Relaxed crystal structures

Li4CrO5 (P-1), relaxed in r2SCAN:
{"group": "P-1", "cell": {"a": 5.061, "b": 7.475, "c": 4.92, "alpha": 103.01, "beta": 102.45, "gamma": 105.88}, "sites": [["Cr", "2i", 0.2656, 0.221, 0.0877], ["Li", "1b", 0, 0, 0.5], ["Li", "1c", 0, 0.5, 0], ["Li", "2i", 0.6192, 0.0983, 0.7904], ["Li", "2i", 0.8248, 0.2941, 0.4118], ["Li", "2i", 0.3921, 0.392, 0.6763], ["O", "2i", 0.2079, 0.9837, 0.8749], ["O", "2i", 0.5795, 0.3428, 0.0529], ["O", "2i", 0.1885, 0.4136, 0.3146], ["O", "2i", 0.393, 0.1595, 0.4091], ["O", "2i", 0.0207, 0.246, 0.7836]]}
